Relaxed structures from a DFT study of these cases:
- the O-O pair (interstitial O) in Rh (Fm-3m); 108-site supercell
- interstitial O in Rh (Fm-3m); 108-site supercell

They can include metastable forms, forms that only their symmetry keeps from distorting, and reference structures, such as a clean host or a free molecule. Many lattices were held, and may come from another functional. Learned potentials proposed many of the starting structures, and made any amorphous part.

A supercell with interstitial O and interstitial O (2 O and 108 Rh atoms), relaxed in r2SCAN:
110
Lattice="0 -11.4155 0 -11.4155 0 0 0 0 -11.4155" pbc="T T T"
O -10.464 -2.854 -10.303
Rh -9.503 -11.379 -9.485
Rh -5.699 -11.406 -9.511
Rh -1.96 -11.358 -9.507
Rh -7.601 -9.505 -9.511
Rh -3.819 -9.499 -9.502
Rh -0.003 -9.507 -9.509
Rh -9.51 -7.616 -9.509
Rh -5.694 -7.624 -9.502
Rh -1.912 -7.619 -9.511
Rh -7.553 -5.765 -9.507
Rh -3.814 -5.717 -9.511
Rh -0.01 -5.744 -9.485
Rh -5.702 -3.808 -9.509
Rh -1.939 -3.815 -9.485
Rh -7.574 -1.892 -9.485
Rh -3.811 -1.899 -9.509
Rh -9.328 -3.99 -9.323
Rh -0.185 -1.718 -9.323
Rh -7.609 -11.414 -7.602
Rh -3.824 -11.405 -7.602
Rh -0.012 -11.354 -7.554
Rh -9.509 -9.509 -7.608
Rh -5.708 -9.513 -7.605
Rh -1.913 -9.494 -7.602
Rh -7.6 -7.629 -7.602
Rh -3.805 -7.61 -7.605
Rh -0.004 -7.614 -7.608
Rh -9.501 -5.769 -7.554
Rh -5.689 -5.718 -7.602
Rh -1.904 -5.709 -7.602
Rh -7.549 -3.817 -7.554
Rh -3.809 -3.809 -7.608
Rh -0.006 -3.812 -7.592
Rh -9.507 -1.896 -7.592
Rh -5.704 -1.899 -7.608
Rh -1.964 -1.89 -7.554
Rh -9.514 -11.402 -5.708
Rh -5.712 -11.411 -5.708
Rh -1.922 -11.396 -5.708
Rh -7.605 -9.517 -5.708
Rh -3.811 -9.507 -5.708
Rh -0.007 -9.483 -5.708
Rh -9.506 -7.64 -5.708
Rh -5.702 -7.616 -5.708
Rh -1.908 -7.606 -5.708
Rh -7.59 -5.728 -5.708
Rh -3.801 -5.713 -5.708
Rh 0.001 -5.722 -5.708
Rh -9.509 -3.809 -5.708
Rh -5.678 -3.812 -5.708
Rh -1.916 -3.804 -5.708
Rh -7.597 -1.904 -5.708
Rh -3.835 -1.896 -5.708
Rh -0.003 -1.899 -5.708
Rh -0.012 -11.354 -3.861
Rh -9.501 -5.769 -3.861
Rh -7.549 -3.817 -3.861
Rh -1.964 -1.89 -3.861
Rh -7.609 -11.414 -3.813
Rh -3.824 -11.405 -3.814
Rh -9.509 -9.509 -3.808
Rh -5.708 -9.513 -3.81
Rh -1.913 -9.494 -3.814
Rh -7.6 -7.629 -3.814
Rh -3.805 -7.61 -3.81
Rh -0.004 -7.614 -3.808
Rh -5.689 -5.718 -3.814
Rh -1.904 -5.709 -3.813
Rh -3.809 -3.809 -3.808
Rh -0.006 -3.812 -3.824
Rh -9.507 -1.896 -3.824
Rh -5.704 -1.899 -3.808
Rh -9.328 -3.99 -2.093
Rh -0.185 -1.718 -2.093
Rh -9.503 -11.379 -1.931
Rh -5.699 -11.406 -1.904
Rh -1.96 -11.358 -1.908
Rh -7.601 -9.505 -1.904
Rh -3.819 -9.499 -1.914
Rh -0.003 -9.507 -1.907
Rh -9.51 -7.616 -1.907
Rh -5.694 -7.624 -1.914
Rh -1.912 -7.619 -1.904
Rh -7.553 -5.765 -1.908
Rh -3.814 -5.717 -1.904
Rh -0.01 -5.744 -1.931
Rh -5.702 -3.808 -1.907
Rh -1.939 -3.815 -1.931
Rh -7.574 -1.892 -1.931
Rh -3.811 -1.899 -1.907
O -10.464 -2.854 -1.113
Rh -3.818 -11.402 0
Rh -0.018 -11.395 0
Rh -7.541 -11.346 0
Rh -9.516 -9.513 0
Rh -5.685 -9.49 0
Rh -1.916 -9.5 0
Rh -11.412 -7.61 0
Rh -7.597 -7.623 0
Rh -3.828 -7.633 0
Rh -1.972 -5.777 0
Rh -9.495 -5.728 0
Rh -5.695 -5.721 0
Rh -0.209 -4.014 0
Rh -7.59 -3.823 0
Rh -3.805 -3.802 0
Rh -5.708 -1.906 0
Rh -1.923 -1.884 0
Rh -9.304 -1.694 0

A supercell with interstitial O and interstitial O (2 O and 108 Rh atoms), relaxed in r2SCAN:
110
Lattice="0 -11.4155 0 -11.4155 0 0 0 0 -11.4155" pbc="T T T"
Rh -3.856 -11.364 -11.408
Rh -1.91 -9.505 -11.414
Rh -1.978 -5.785 -11.411
Rh -3.813 -3.808 -11.41
Rh -2.065 -1.729 -11.249
O -10.477 -2.808 -10.477
Rh -9.506 -11.398 -9.506
Rh -5.717 -11.405 -9.505
Rh -1.959 -11.327 -9.457
Rh -7.603 -9.508 -9.507
Rh -3.827 -9.493 -9.5
Rh -0.002 -9.505 -9.506
Rh -9.505 -7.625 -9.505
Rh -5.703 -7.614 -9.507
Rh -1.916 -7.626 -9.5
Rh -7.57 -5.747 -9.503
Rh -3.813 -5.713 -9.508
Rh -5.714 -3.806 -9.507
Rh -1.899 -3.822 -9.517
Rh -7.602 -1.896 -9.509
Rh -3.855 -1.896 -9.464
Rh -0.004 -5.785 -9.437
Rh -9.37 -3.944 -9.37
Rh -0.167 -1.729 -9.351
Rh -7.61 -11.412 -7.61
Rh -3.825 -11.403 -7.591
Rh -0.007 -11.364 -7.56
Rh -9.507 -9.508 -7.603
Rh -5.711 -9.509 -7.603
Rh -1.915 -9.493 -7.588
Rh -7.603 -7.619 -7.603
Rh -3.813 -7.611 -7.603
Rh 0.001 -7.631 -7.586
Rh -9.503 -5.747 -7.57
Rh -5.7 -5.714 -7.606
Rh -1.908 -5.713 -7.603
Rh -7.574 -3.815 -7.574
Rh -3.814 -3.806 -7.601
Rh -0.006 -3.808 -7.603
Rh -9.509 -1.896 -7.602
Rh -5.715 -1.9 -7.595
Rh -1.952 -1.896 -7.56
Rh -9.505 -11.405 -5.717
Rh -5.708 -11.411 -5.708
Rh -1.911 -11.405 -5.698
Rh -7.603 -9.509 -5.711
Rh -3.813 -9.509 -5.704
Rh 0 -9.498 -5.708
Rh -9.507 -7.614 -5.703
Rh -5.708 -7.609 -5.708
Rh -1.909 -7.614 -5.712
Rh -7.606 -5.714 -5.7
Rh -3.809 -5.714 -5.716
Rh 0 -5.714 -5.708
Rh -9.507 -3.806 -5.714
Rh -5.708 -3.813 -5.708
Rh -1.909 -3.806 -5.701
Rh -7.595 -1.9 -5.715
Rh -3.82 -1.9 -5.7
Rh 0 -1.904 -5.708
Rh -11.408 -11.364 -3.856
Rh -9.464 -1.896 -3.855
Rh -7.591 -11.403 -3.825
Rh -3.805 -11.412 -3.805
Rh -9.5 -9.493 -3.827
Rh -5.704 -9.509 -3.813
Rh -1.908 -9.508 -3.813
Rh -7.603 -7.611 -3.813
Rh -3.812 -7.619 -3.812
Rh -0.001 -7.631 -3.829
Rh -9.508 -5.713 -3.813
Rh -5.716 -5.714 -3.809
Rh -1.912 -5.747 -3.846
Rh -11.41 -3.808 -3.813
Rh -7.601 -3.806 -3.814
Rh -3.841 -3.815 -3.841
Rh -5.7 -1.9 -3.82
Rh -1.906 -1.896 -3.813
Rh -11.249 -1.729 -2.065
Rh -9.457 -11.327 -1.959
Rh -11.411 -5.785 -1.978
Rh -2.046 -3.944 -2.046
Rh -7.56 -1.896 -1.952
Rh -5.698 -11.405 -1.911
Rh -1.909 -11.398 -1.909
Rh -11.414 -9.505 -1.91
Rh -7.588 -9.493 -1.915
Rh -3.813 -9.508 -1.908
Rh -9.5 -7.626 -1.916
Rh -5.712 -7.614 -1.909
Rh -1.91 -7.625 -1.91
Rh -7.603 -5.713 -1.908
Rh -3.846 -5.747 -1.912
Rh -9.517 -3.822 -1.899
Rh -5.701 -3.806 -1.909
Rh -3.813 -1.896 -1.906
O -0.939 -2.808 -0.939
Rh -9.351 -1.729 -0.167
Rh -7.56 -11.364 -0.007
Rh 0 -11.379 0
Rh -9.506 -9.505 -0.002
Rh -5.708 -9.498 0
Rh -7.586 -7.631 0.001
Rh -3.829 -7.631 -0.001
Rh 0 -7.615 0
Rh -9.437 -5.785 -0.004
Rh -5.708 -5.714 0
Rh 0 -4.214 0
Rh -7.603 -3.808 -0.006
Rh -5.708 -1.904 0

A supercell with interstitial O and interstitial O (2 O and 108 Rh atoms), relaxed in r2SCAN:
110
Lattice="0 -11.4155 0 -11.4155 0 0 0 0 -11.4155" pbc="T T T"
Rh -0.049 -7.66 -11.411
Rh -7.599 -7.624 -11.408
Rh -5.694 -5.719 -11.408
Rh -5.658 -1.853 -11.411
Rh -9.667 -5.883 -11.262
Rh -7.435 -3.651 -11.262
O -10.438 -2.88 -10.49
Rh -9.506 -11.402 -9.502
Rh -5.695 -11.398 -9.505
Rh -1.94 -11.378 -9.505
Rh -7.603 -9.513 -9.506
Rh -3.811 -9.507 -9.506
Rh -0.006 -9.526 -9.507
Rh -9.518 -7.66 -9.463
Rh -5.698 -7.62 -9.507
Rh -1.92 -7.623 -9.505
Rh -7.563 -5.755 -9.488
Rh -3.805 -5.715 -9.506
Rh -0.048 -5.733 -9.465
Rh -5.658 -3.801 -9.463
Rh -1.916 -3.813 -9.502
Rh -7.585 -1.855 -9.465
Rh -3.792 -1.896 -9.507
Rh -0.138 -1.765 -9.375
Rh -9.359 -3.959 -9.338
Rh -7.604 -11.406 -7.601
Rh -3.811 -11.408 -7.603
Rh -0.008 -11.378 -7.573
Rh -9.514 -9.519 -7.595
Rh -5.703 -9.513 -7.605
Rh -1.91 -9.507 -7.603
Rh -7.602 -7.628 -7.597
Rh -3.805 -7.615 -7.605
Rh -0.008 -7.623 -7.592
Rh -9.508 -5.757 -7.561
Rh -5.69 -5.716 -7.597
Rh -1.912 -5.714 -7.601
Rh -7.561 -3.81 -7.561
Rh -3.799 -3.804 -7.595
Rh -0.011 -3.813 -7.597
Rh -9.506 -1.892 -7.597
Rh -5.695 -1.894 -7.592
Rh -1.94 -1.894 -7.573
Rh -9.514 -11.4 -5.714
Rh -5.703 -11.41 -5.708
Rh -1.91 -11.408 -5.702
Rh -7.603 -9.519 -5.714
Rh -3.805 -9.513 -5.708
Rh -0.007 -9.507 -5.702
Rh -9.512 -7.626 -5.701
Rh -5.701 -7.617 -5.714
Rh -1.908 -7.615 -5.708
Rh -7.604 -5.714 -5.695
Rh -3.799 -5.715 -5.714
Rh -0.007 -5.715 -5.708
Rh -9.513 -3.805 -5.708
Rh -5.692 -3.806 -5.701
Rh -1.918 -3.804 -5.714
Rh -7.603 -1.895 -5.708
Rh -3.811 -1.896 -5.702
Rh -0.006 -1.896 -5.721
Rh -0.049 -3.801 -3.855
Rh -9.518 -1.853 -3.855
Rh -7.602 -11.402 -3.823
Rh -3.805 -11.41 -3.81
Rh -0.008 -11.398 -3.818
Rh -9.512 -9.506 -3.821
Rh -5.701 -9.519 -3.812
Rh -1.908 -9.513 -3.81
Rh -7.602 -7.648 -3.843
Rh -3.799 -7.617 -3.812
Rh -0.006 -7.62 -3.815
Rh -9.52 -5.719 -3.819
Rh -5.67 -5.716 -3.843
Rh -1.916 -5.716 -3.823
Rh -7.599 -3.798 -3.819
Rh -3.812 -3.806 -3.821
Rh -5.698 -1.897 -3.815
Rh -1.92 -1.894 -3.818
Rh -9.667 -3.651 -2.078
Rh -9.508 -11.366 -1.952
Rh -7.472 -5.846 -2.041
Rh -0.025 -5.755 -1.95
Rh -1.952 -3.81 -1.952
Rh -7.563 -1.877 -1.95
Rh -5.69 -11.402 -1.911
Rh -1.912 -11.406 -1.908
Rh -7.604 -9.5 -1.909
Rh -3.799 -9.519 -1.91
Rh -0.007 -9.513 -1.91
Rh -9.52 -7.624 -1.914
Rh -5.67 -7.648 -1.911
Rh -1.916 -7.628 -1.911
Rh -3.818 -5.714 -1.909
Rh -5.694 -3.798 -1.914
Rh -3.805 -1.895 -1.91
Rh -0.048 -1.855 -1.928
O -8.587 -4.731 -0.925
Rh -0.175 -3.959 -0.154
Rh -9.359 -1.727 -0.154
Rh -7.561 -11.366 -0.005
Rh -3.799 -11.4 0.001
Rh -0.011 -11.402 -0.007
Rh -9.513 -9.513 0
Rh -5.692 -9.506 -0.001
Rh -1.918 -9.519 0.001
Rh -3.812 -7.626 -0.001
Rh -1.952 -5.757 -0.005
Rh -3.805 -3.805 0
Rh -1.916 -1.892 -0.007

A supercell with interstitial O and interstitial O (2 O and 108 Rh atoms), relaxed in r2SCAN:
110
Lattice="0 -11.4155 0 -11.4155 0 0 0 0 -11.4155" pbc="T T T"
O -10.464 -10.453 -10.464
O -10.464 -2.865 -10.464
Rh -5.703 -11.412 -9.511
Rh -1.958 -11.379 -9.497
Rh -7.592 -9.504 -9.506
Rh -3.815 -9.504 -9.509
Rh -9.505 -7.6 -9.505
Rh -5.694 -7.614 -9.508
Rh -1.953 -7.572 -9.505
Rh -7.56 -5.746 -9.505
Rh -3.819 -5.704 -9.508
Rh -0.008 -5.718 -9.505
Rh -5.698 -3.814 -9.509
Rh -1.921 -3.814 -9.506
Rh -7.555 -1.94 -9.497
Rh -3.81 -1.907 -9.511
Rh -0.156 -9.356 -9.357
Rh -9.357 -3.963 -9.357
Rh -0.153 -1.76 -9.359
Rh -9.359 -0.143 -9.359
Rh -3.822 -11.411 -7.597
Rh -0.016 -11.379 -7.555
Rh -9.506 -9.504 -7.592
Rh -5.704 -9.511 -7.602
Rh -1.953 -9.496 -7.56
Rh -7.603 -7.619 -7.603
Rh -3.817 -7.605 -7.601
Rh -0.008 -7.572 -7.56
Rh -9.505 -5.746 -7.56
Rh -5.696 -5.713 -7.601
Rh -1.91 -5.699 -7.603
Rh -7.56 -3.822 -7.56
Rh -3.809 -3.807 -7.602
Rh -0.007 -3.814 -7.592
Rh -9.497 -1.94 -7.555
Rh -5.691 -1.907 -7.597
Rh -1.947 -1.896 -7.566
Rh -7.566 -0.007 -7.566
Rh -9.511 -11.412 -5.703
Rh -5.698 -11.414 -5.698
Rh -1.916 -11.411 -5.691
Rh -7.602 -9.511 -5.704
Rh -3.816 -9.508 -5.697
Rh -0.004 -9.504 -5.698
Rh -9.508 -7.614 -5.694
Rh -5.705 -7.609 -5.705
Rh -1.912 -7.605 -5.696
Rh -7.601 -5.713 -5.696
Rh -3.808 -5.709 -5.705
Rh -0.005 -5.704 -5.694
Rh -9.509 -3.814 -5.698
Rh -5.697 -3.81 -5.697
Rh -1.911 -3.807 -5.704
Rh -7.597 -1.907 -5.691
Rh -3.815 -1.904 -5.698
Rh -0.002 -1.907 -5.703
Rh -7.597 -11.411 -3.822
Rh -3.815 -11.414 -3.815
Rh -0.002 -11.412 -3.81
Rh -9.509 -9.504 -3.815
Rh -5.697 -9.508 -3.816
Rh -1.911 -9.511 -3.809
Rh -7.601 -7.605 -3.817
Rh -3.808 -7.609 -3.808
Rh -0.005 -7.614 -3.819
Rh -9.508 -5.704 -3.819
Rh -5.705 -5.709 -3.808
Rh -1.912 -5.713 -3.817
Rh -7.602 -3.807 -3.809
Rh -3.816 -3.81 -3.816
Rh -0.004 -3.814 -3.815
Rh -9.511 -1.907 -3.81
Rh -5.698 -1.904 -3.815
Rh -1.916 -1.907 -3.822
Rh -9.497 -11.379 -1.958
Rh -7.56 -9.496 -1.953
Rh -9.505 -7.572 -1.953
Rh -0.008 -5.746 -1.953
Rh -1.953 -3.822 -1.953
Rh -0.016 -1.94 -1.958
Rh -5.691 -11.411 -1.916
Rh -3.809 -9.511 -1.911
Rh -0.007 -9.504 -1.921
Rh -5.696 -7.605 -1.912
Rh -1.91 -7.619 -1.91
Rh -7.603 -5.699 -1.91
Rh -3.817 -5.713 -1.912
Rh -9.506 -3.814 -1.921
Rh -5.704 -3.807 -1.911
Rh -7.566 -1.896 -1.947
Rh -3.822 -1.907 -1.916
Rh -1.947 -0.007 -1.947
Rh -9.357 -9.356 -0.156
Rh -0.156 -3.963 -0.156
Rh -9.359 -1.76 -0.153
Rh -0.153 -0.143 -0.153
Rh -7.555 -11.379 -0.016
Rh -3.81 -11.412 -0.002
Rh -5.698 -9.504 -0.004
Rh -1.921 -9.504 -0.007
Rh -7.56 -7.572 -0.008
Rh -3.819 -7.614 -0.005
Rh -0.008 -7.6 -0.008
Rh -9.505 -5.718 -0.008
Rh -5.694 -5.704 -0.005
Rh -1.953 -5.746 -0.008
Rh -7.592 -3.814 -0.007
Rh -3.815 -3.814 -0.004
Rh -5.703 -1.907 -0.002
Rh -1.958 -1.94 -0.016
